Relaxed structures from a DFT study of the reaction H2(g) + Cl* → H* + HCl(g) (exchange with a surface group; the two bonds swap partners) at a surface Si atom on Cl-covered Si(001)-2×1, strained by +3.0% in its plane

They can include metastable forms and reference structures, such as a clean host or a free molecule. Learned potentials proposed many of the starting structures, and made any amorphous part.

A slab (Cl16H32Si112), relaxed in r2SCAN+rVV10 with the first 64 atoms held:
160
Lattice="15.836 0 0 0 15.836 0 0 0 30" pbc="T T F"
H 1.98 0.826 6
H 5.939 0.826 6
H 9.898 0.826 6
H 13.857 0.826 6
H 1.98 3.134 6
H 5.939 3.134 6
H 9.898 3.134 6
H 13.857 3.134 6
H 1.98 4.785 6
H 5.939 4.785 6
H 9.898 4.785 6
H 13.857 4.785 6
H 1.98 7.093 6
H 5.939 7.093 6
H 9.898 7.093 6
H 13.857 7.093 6
H 1.98 8.743 6
H 5.939 8.743 6
H 9.898 8.743 6
H 13.857 8.743 6
H 1.98 11.052 6
H 5.939 11.052 6
H 9.898 11.052 6
H 13.857 11.052 6
H 1.98 12.703 6
H 5.939 12.703 6
H 9.898 12.703 6
H 13.857 12.703 6
H 1.98 15.011 6
H 5.939 15.011 6
H 9.898 15.011 6
H 13.857 15.011 6
Si 1.98 1.98 6.942
Si 5.939 1.98 6.942
Si 9.898 1.98 6.942
Si 13.857 1.98 6.942
Si 1.98 5.939 6.942
Si 5.939 5.939 6.942
Si 9.898 5.939 6.942
Si 13.857 5.939 6.942
Si 1.98 9.898 6.942
Si 5.939 9.898 6.942
Si 9.898 9.898 6.942
Si 13.857 9.898 6.942
Si 1.98 13.857 6.942
Si 5.939 13.857 6.942
Si 9.898 13.857 6.942
Si 13.857 13.857 6.942
Si 0 1.98 8.273
Si 3.959 1.98 8.273
Si 7.918 1.98 8.273
Si 11.877 1.98 8.273
Si 0 5.939 8.273
Si 3.959 5.939 8.273
Si 7.918 5.939 8.273
Si 11.877 5.939 8.273
Si 0 9.898 8.273
Si 3.959 9.898 8.273
Si 7.918 9.898 8.273
Si 11.877 9.898 8.273
Si 0 13.857 8.273
Si 3.959 13.857 8.273
Si 7.918 13.857 8.273
Si 11.877 13.857 8.273
Si 3.991 0 9.6
Si 7.886 0 9.601
Si 11.909 0 9.601
Si 15.804 0 9.6
Si 3.991 3.959 9.6
Si 7.886 3.959 9.601
Si 11.909 3.959 9.6
Si 15.804 3.959 9.601
Si 3.991 7.918 9.6
Si 7.886 7.918 9.6
Si 11.909 7.918 9.6
Si 15.804 7.918 9.6
Si 3.991 11.877 9.6
Si 7.886 11.877 9.601
Si 11.909 11.877 9.6
Si 15.804 11.877 9.601
Si 1.98 0 10.838
Si 9.897 0 10.838
Si 1.98 3.959 10.838
Si 9.897 3.959 10.838
Si 1.98 7.918 10.838
Si 9.898 7.918 10.838
Si 1.98 11.877 10.838
Si 9.898 11.877 10.838
Si 5.938 0 11.017
Si 13.857 0 11.016
Si 5.938 3.958 11.017
Si 13.856 3.959 11.016
Si 5.939 7.918 11.016
Si 13.857 7.918 11.016
Si 5.938 11.877 11.017
Si 13.856 11.877 11.016
Si 1.98 1.979 12.124
Si 9.897 1.979 12.124
Si 1.979 5.939 12.124
Si 9.898 5.939 12.124
Si 1.98 9.897 12.124
Si 9.898 9.898 12.124
Si 1.98 13.856 12.124
Si 9.897 13.857 12.124
Si 5.937 1.979 12.392
Si 13.856 1.98 12.391
Si 5.938 5.938 12.391
Si 13.856 5.938 12.391
Si 5.939 9.898 12.391
Si 13.857 9.897 12.39
Si 5.938 13.857 12.392
Si 13.856 13.856 12.391
Si 0.114 1.98 13.595
Si 3.843 1.978 13.598
Si 8.033 1.979 13.595
Si 11.762 1.979 13.595
Si 0.114 5.938 13.595
Si 3.844 5.939 13.595
Si 8.033 5.939 13.595
Si 11.762 5.939 13.596
Si 0.115 9.897 13.595
Si 3.845 9.897 13.595
Si 8.033 9.898 13.596
Si 11.763 9.897 13.596
Si 0.115 13.855 13.594
Si 3.844 13.857 13.598
Si 8.033 13.856 13.595
Si 11.762 13.857 13.595
Si 0.752 0 14.768
Si 3.194 0 14.773
Si 8.678 0 14.768
Si 11.119 0 14.768
Si 0.759 3.959 14.768
Si 3.2 3.96 14.768
Si 8.677 3.959 14.767
Si 11.118 3.959 14.767
Si 0.759 7.918 14.767
Si 3.2 7.918 14.768
Si 8.677 7.918 14.768
Si 11.118 7.918 14.769
Si 0.76 11.876 14.767
Si 3.201 11.876 14.767
Si 8.679 11.877 14.768
Si 11.12 11.877 14.767
Cl 3.865 0 16.722
Cl 8.003 0.001 16.715
Cl 11.795 0 16.715
Cl 0.086 3.958 16.717
Cl 3.873 3.962 16.716
Cl 8.005 3.959 16.716
Cl 11.793 3.957 16.715
Cl 0.086 7.918 16.715
Cl 3.871 7.918 16.716
Cl 8.004 7.918 16.717
Cl 11.789 7.918 16.718
Cl 0.09 11.877 16.717
Cl 3.873 11.874 16.716
Cl 8.01 11.878 16.718
Cl 11.795 11.88 16.715
Cl 0.058 15.834 16.71

A slab (Cl16H34Si112), relaxed in r2SCAN+rVV10 with the first 64 atoms held:
162
Lattice="15.836 0 0 0 15.836 0 0 0 30" pbc="T T F"
H 1.98 0.826 6
H 5.939 0.826 6
H 9.898 0.826 6
H 13.857 0.826 6
H 1.98 3.134 6
H 5.939 3.134 6
H 9.898 3.134 6
H 13.857 3.134 6
H 1.98 4.785 6
H 5.939 4.785 6
H 9.898 4.785 6
H 13.857 4.785 6
H 1.98 7.093 6
H 5.939 7.093 6
H 9.898 7.093 6
H 13.857 7.093 6
H 1.98 8.743 6
H 5.939 8.743 6
H 9.898 8.743 6
H 13.857 8.743 6
H 1.98 11.052 6
H 5.939 11.052 6
H 9.898 11.052 6
H 13.857 11.052 6
H 1.98 12.703 6
H 5.939 12.703 6
H 9.898 12.703 6
H 13.857 12.703 6
H 1.98 15.011 6
H 5.939 15.011 6
H 9.898 15.011 6
H 13.857 15.011 6
Si 1.98 1.98 6.942
Si 5.939 1.98 6.942
Si 9.898 1.98 6.942
Si 13.857 1.98 6.942
Si 1.98 5.939 6.942
Si 5.939 5.939 6.942
Si 9.898 5.939 6.942
Si 13.857 5.939 6.942
Si 1.98 9.898 6.942
Si 5.939 9.898 6.942
Si 9.898 9.898 6.942
Si 13.857 9.898 6.942
Si 1.98 13.857 6.942
Si 5.939 13.857 6.942
Si 9.898 13.857 6.942
Si 13.857 13.857 6.942
Si 0 1.98 8.273
Si 3.959 1.98 8.273
Si 7.918 1.98 8.273
Si 11.877 1.98 8.273
Si 0 5.939 8.273
Si 3.959 5.939 8.273
Si 7.918 5.939 8.273
Si 11.877 5.939 8.273
Si 0 9.898 8.273
Si 3.959 9.898 8.273
Si 7.918 9.898 8.273
Si 11.877 9.898 8.273
Si 0 13.857 8.273
Si 3.959 13.857 8.273
Si 7.918 13.857 8.273
Si 11.877 13.857 8.273
Si 3.991 0 9.6
Si 7.886 0 9.6
Si 11.909 0 9.601
Si 15.804 0 9.6
Si 3.991 3.959 9.601
Si 7.886 3.959 9.6
Si 11.909 3.959 9.6
Si 15.804 3.959 9.6
Si 3.991 7.918 9.6
Si 7.886 7.918 9.6
Si 11.909 7.918 9.601
Si 15.804 7.918 9.6
Si 3.991 11.877 9.6
Si 7.886 11.877 9.6
Si 11.909 11.877 9.6
Si 15.804 11.877 9.6
Si 1.979 0 10.838
Si 9.897 0 10.838
Si 1.98 3.959 10.838
Si 9.897 3.959 10.838
Si 1.98 7.918 10.838
Si 9.897 7.918 10.838
Si 1.979 11.877 10.838
Si 9.897 11.877 10.837
Si 5.939 0 11.016
Si 13.857 0 11.017
Si 5.938 3.959 11.017
Si 13.857 3.959 11.016
Si 5.939 7.918 11.016
Si 13.857 7.918 11.017
Si 5.938 11.877 11.016
Si 13.857 11.877 11.016
Si 1.979 1.979 12.123
Si 9.897 1.98 12.123
Si 1.98 5.938 12.123
Si 9.897 5.939 12.123
Si 1.979 9.897 12.123
Si 9.897 9.898 12.123
Si 1.979 13.857 12.123
Si 9.896 13.856 12.123
Si 5.939 1.979 12.392
Si 13.857 1.979 12.392
Si 5.939 5.939 12.392
Si 13.857 5.938 12.392
Si 5.938 9.897 12.391
Si 13.857 9.898 12.392
Si 5.939 13.857 12.391
Si 13.857 13.856 12.392
Si 0.115 1.979 13.597
Si 3.844 1.978 13.595
Si 8.033 1.98 13.597
Si 11.762 1.98 13.594
Si 0.115 5.937 13.596
Si 3.844 5.939 13.596
Si 8.034 5.938 13.596
Si 11.762 5.939 13.594
Si 0.115 9.898 13.597
Si 3.844 9.896 13.595
Si 8.033 9.898 13.595
Si 11.762 9.898 13.594
Si 0.115 13.856 13.597
Si 3.844 13.857 13.594
Si 8.033 13.856 13.596
Si 11.762 13.856 13.593
Si 0.757 0 14.769
Si 3.198 0 14.769
Si 8.679 -0.001 14.768
Si 11.12 0 14.766
Si 0.76 3.958 14.769
Si 3.201 3.958 14.766
Si 8.68 3.959 14.77
Si 11.121 3.959 14.768
Si 0.755 7.918 14.768
Si 3.196 7.918 14.77
Si 8.678 7.919 14.767
Si 11.119 7.918 14.766
Si 0.761 11.877 14.769
Si 3.202 11.877 14.765
Si 8.678 11.877 14.769
Si 11.119 11.877 14.766
Cl 0.082 0 16.718
Cl 3.873 -0.001 16.717
Cl 8.006 -0.001 16.717
Cl 11.801 0 16.711
Cl 0.089 3.957 16.718
Cl 3.873 3.959 16.715
Cl 8.004 3.96 16.718
Cl 11.81 3.959 16.712
Cl 0.066 7.915 16.713
Cl 3.872 7.918 16.718
Cl 8.007 7.919 16.716
Cl 11.792 7.919 16.714
Cl 0.092 11.877 16.719
Cl 3.877 11.878 16.713
Cl 8.005 11.876 16.717
Cl 11.798 11.878 16.713
H 6.3 3.684 22.282
H 5.643 4.011 22.391

A slab (Cl16H34Si112), relaxed in r2SCAN+rVV10 with the first 64 atoms held:
162
Lattice="15.836 0 0 0 15.836 0 0 0 30" pbc="T T F"
H 1.98 0.826 6
H 5.939 0.826 6
H 9.898 0.826 6
H 13.857 0.826 6
H 1.98 3.134 6
H 5.939 3.134 6
H 9.898 3.134 6
H 13.857 3.134 6
H 1.98 4.785 6
H 5.939 4.785 6
H 9.898 4.785 6
H 13.857 4.785 6
H 1.98 7.093 6
H 5.939 7.093 6
H 9.898 7.093 6
H 13.857 7.093 6
H 1.98 8.743 6
H 5.939 8.743 6
H 9.898 8.743 6
H 13.857 8.743 6
H 1.98 11.052 6
H 5.939 11.052 6
H 9.898 11.052 6
H 13.857 11.052 6
H 1.98 12.703 6
H 5.939 12.703 6
H 9.898 12.703 6
H 13.857 12.703 6
H 1.98 15.011 6
H 5.939 15.011 6
H 9.898 15.011 6
H 13.857 15.011 6
Si 1.98 1.98 6.942
Si 5.939 1.98 6.942
Si 9.898 1.98 6.942
Si 13.857 1.98 6.942
Si 1.98 5.939 6.942
Si 5.939 5.939 6.942
Si 9.898 5.939 6.942
Si 13.857 5.939 6.942
Si 1.98 9.898 6.942
Si 5.939 9.898 6.942
Si 9.898 9.898 6.942
Si 13.857 9.898 6.942
Si 1.98 13.857 6.942
Si 5.939 13.857 6.942
Si 9.898 13.857 6.942
Si 13.857 13.857 6.942
Si 0 1.98 8.273
Si 3.959 1.98 8.273
Si 7.918 1.98 8.273
Si 11.877 1.98 8.273
Si 0 5.939 8.273
Si 3.959 5.939 8.273
Si 7.918 5.939 8.273
Si 11.877 5.939 8.273
Si 0 9.898 8.273
Si 3.959 9.898 8.273
Si 7.918 9.898 8.273
Si 11.877 9.898 8.273
Si 0 13.857 8.273
Si 3.959 13.857 8.273
Si 7.918 13.857 8.273
Si 11.877 13.857 8.273
Si 3.991 0 9.6
Si 7.886 0 9.601
Si 11.909 0 9.6
Si 15.804 0 9.601
Si 3.991 3.959 9.6
Si 7.886 3.959 9.601
Si 11.909 3.959 9.6
Si 15.804 3.959 9.601
Si 3.991 7.918 9.601
Si 7.886 7.918 9.601
Si 11.909 7.918 9.6
Si 15.804 7.918 9.601
Si 3.991 11.877 9.6
Si 7.886 11.877 9.601
Si 11.909 11.877 9.6
Si 15.804 11.877 9.601
Si 1.98 0 10.838
Si 9.898 0 10.838
Si 1.98 3.959 10.838
Si 9.897 3.959 10.838
Si 1.979 7.918 10.838
Si 9.898 7.918 10.838
Si 1.98 11.877 10.838
Si 9.898 11.877 10.838
Si 5.938 0 11.016
Si 13.856 0 11.017
Si 5.938 3.959 11.017
Si 13.856 3.959 11.016
Si 5.938 7.918 11.016
Si 13.856 7.918 11.017
Si 5.938 11.877 11.017
Si 13.856 11.877 11.016
Si 1.981 1.98 12.123
Si 9.898 1.98 12.123
Si 1.979 5.939 12.124
Si 9.898 5.939 12.124
Si 1.979 9.898 12.124
Si 9.899 9.897 12.124
Si 1.981 13.856 12.123
Si 9.899 13.856 12.124
Si 5.938 1.979 12.392
Si 13.856 1.98 12.391
Si 5.937 5.938 12.392
Si 13.855 5.939 12.391
Si 5.938 9.897 12.392
Si 13.855 9.898 12.392
Si 5.938 13.857 12.392
Si 13.856 13.856 12.392
Si 0.115 1.98 13.593
Si 3.844 1.979 13.599
Si 8.033 1.979 13.595
Si 11.762 1.98 13.597
Si 0.114 5.938 13.595
Si 3.843 5.939 13.598
Si 8.032 5.939 13.595
Si 11.762 5.938 13.597
Si 0.114 9.898 13.595
Si 3.844 9.897 13.597
Si 8.033 9.896 13.594
Si 11.762 9.898 13.599
Si 0.116 13.856 13.593
Si 3.844 13.858 13.597
Si 8.033 13.857 13.595
Si 11.763 13.856 13.599
Si 0.756 0 14.766
Si 3.197 -0.001 14.771
Si 8.679 0 14.77
Si 11.12 0.001 14.77
Si 0.756 3.958 14.767
Si 3.198 3.959 14.77
Si 8.676 3.96 14.767
Si 11.117 3.958 14.77
Si 0.757 7.918 14.768
Si 3.198 7.919 14.77
Si 8.676 7.918 14.768
Si 11.118 7.918 14.77
Si 0.76 11.878 14.768
Si 3.201 11.877 14.768
Si 8.674 11.876 14.766
Si 11.116 11.878 14.772
Cl 0.073 0 16.71
Cl 8.001 -0.001 16.716
Cl 11.798 0.003 16.718
Cl 0.075 3.955 16.713
Cl 3.868 3.961 16.72
Cl 7.999 3.96 16.715
Cl 11.789 3.958 16.719
Cl 0.079 7.917 16.715
Cl 3.87 7.921 16.719
Cl 7.996 7.918 16.714
Cl 11.792 7.916 16.718
Cl 0.084 11.88 16.714
Cl 3.876 11.878 16.716
Cl 7.99 11.876 16.712
Cl 11.784 11.88 16.722
Cl 3.867 15.834 16.721
H 9.557 9.922 18.928
H 10.204 9.882 19.289

A slab (Cl15H33Si112), relaxed in r2SCAN+rVV10 with the first 64 atoms held:
160
Lattice="15.836 0 0 0 15.836 0 0 0 30" pbc="T T F"
H 1.98 0.826 6
H 5.939 0.826 6
H 9.898 0.826 6
H 13.857 0.826 6
H 1.98 3.134 6
H 5.939 3.134 6
H 9.898 3.134 6
H 13.857 3.134 6
H 1.98 4.785 6
H 5.939 4.785 6
H 9.898 4.785 6
H 13.857 4.785 6
H 1.98 7.093 6
H 5.939 7.093 6
H 9.898 7.093 6
H 13.857 7.093 6
H 1.98 8.743 6
H 5.939 8.743 6
H 9.898 8.743 6
H 13.857 8.743 6
H 1.98 11.052 6
H 5.939 11.052 6
H 9.898 11.052 6
H 13.857 11.052 6
H 1.98 12.703 6
H 5.939 12.703 6
H 9.898 12.703 6
H 13.857 12.703 6
H 1.98 15.011 6
H 5.939 15.011 6
H 9.898 15.011 6
H 13.857 15.011 6
Si 1.98 1.98 6.942
Si 5.939 1.98 6.942
Si 9.898 1.98 6.942
Si 13.857 1.98 6.942
Si 1.98 5.939 6.942
Si 5.939 5.939 6.942
Si 9.898 5.939 6.942
Si 13.857 5.939 6.942
Si 1.98 9.898 6.942
Si 5.939 9.898 6.942
Si 9.898 9.898 6.942
Si 13.857 9.898 6.942
Si 1.98 13.857 6.942
Si 5.939 13.857 6.942
Si 9.898 13.857 6.942
Si 13.857 13.857 6.942
Si 0 1.98 8.273
Si 3.959 1.98 8.273
Si 7.918 1.98 8.273
Si 11.877 1.98 8.273
Si 0 5.939 8.273
Si 3.959 5.939 8.273
Si 7.918 5.939 8.273
Si 11.877 5.939 8.273
Si 0 9.898 8.273
Si 3.959 9.898 8.273
Si 7.918 9.898 8.273
Si 11.877 9.898 8.273
Si 0 13.857 8.273
Si 3.959 13.857 8.273
Si 7.918 13.857 8.273
Si 11.877 13.857 8.273
Si 3.991 0 9.601
Si 7.886 0 9.601
Si 11.908 0 9.601
Si 15.804 0 9.6
Si 3.992 3.959 9.601
Si 7.887 3.959 9.6
Si 11.909 3.958 9.6
Si 15.804 3.959 9.601
Si 3.991 7.918 9.601
Si 7.887 7.918 9.6
Si 11.908 7.918 9.6
Si 15.804 7.918 9.6
Si 3.992 11.877 9.601
Si 7.886 11.878 9.6
Si 11.909 11.877 9.6
Si 15.804 11.877 9.601
Si 1.979 0 10.838
Si 9.896 0 10.84
Si 1.979 3.959 10.838
Si 9.898 3.957 10.837
Si 1.979 7.918 10.838
Si 9.897 7.918 10.838
Si 1.979 11.877 10.838
Si 9.898 11.878 10.837
Si 5.939 0 11.017
Si 13.856 0 11.016
Si 5.94 3.96 11.018
Si 13.856 3.96 11.017
Si 5.939 7.918 11.016
Si 13.856 7.918 11.016
Si 5.94 11.876 11.018
Si 13.856 11.876 11.017
Si 1.979 1.979 12.123
Si 9.896 1.98 12.126
Si 1.978 5.938 12.123
Si 9.895 5.936 12.12
Si 1.979 9.898 12.123
Si 9.895 9.9 12.12
Si 1.979 13.857 12.124
Si 9.896 13.856 12.125
Si 5.939 1.98 12.392
Si 13.856 1.979 12.392
Si 5.944 5.94 12.393
Si 13.854 5.94 12.393
Si 5.944 9.896 12.393
Si 13.854 9.896 12.393
Si 5.939 13.856 12.392
Si 13.856 13.857 12.392
Si 0.114 1.979 13.596
Si 3.844 1.979 13.595
Si 8.031 1.981 13.6
Si 11.762 1.979 13.596
Si 0.114 5.939 13.597
Si 3.846 5.938 13.592
Si 8.039 5.949 13.599
Si 11.757 5.94 13.594
Si 0.114 9.897 13.596
Si 3.846 9.898 13.592
Si 8.039 9.887 13.599
Si 11.757 9.896 13.594
Si 0.114 13.856 13.596
Si 3.844 13.857 13.596
Si 8.031 13.855 13.6
Si 11.761 13.857 13.596
Si 0.76 0 14.769
Si 3.2 0 14.768
Si 8.676 0 14.77
Si 11.117 0 14.769
Si 0.758 3.959 14.768
Si 3.2 3.959 14.767
Si 8.676 3.965 14.766
Si 11.118 3.96 14.767
Si 0.761 7.918 14.769
Si 3.202 7.918 14.763
Si 8.679 7.918 14.79
Si 11.108 7.918 14.771
Si 0.759 11.877 14.768
Si 3.2 11.877 14.767
Si 8.676 11.871 14.765
Si 11.117 11.877 14.766
H 8.209 7.918 16.203
Cl 0.087 -0.001 16.718
Cl 3.878 0 16.715
Cl 8.002 -0.001 16.719
Cl 11.79 0 16.718
Cl 0.085 3.96 16.717
Cl 3.875 3.96 16.715
Cl 8.006 3.99 16.718
Cl 11.794 3.961 16.715
Cl 0.092 7.917 16.719
Cl 3.892 7.918 16.708
Cl 11.826 7.919 16.709
Cl 8.005 11.846 16.718
Cl 0.086 11.876 16.717
Cl 3.874 11.877 16.716
Cl 11.793 11.877 16.715
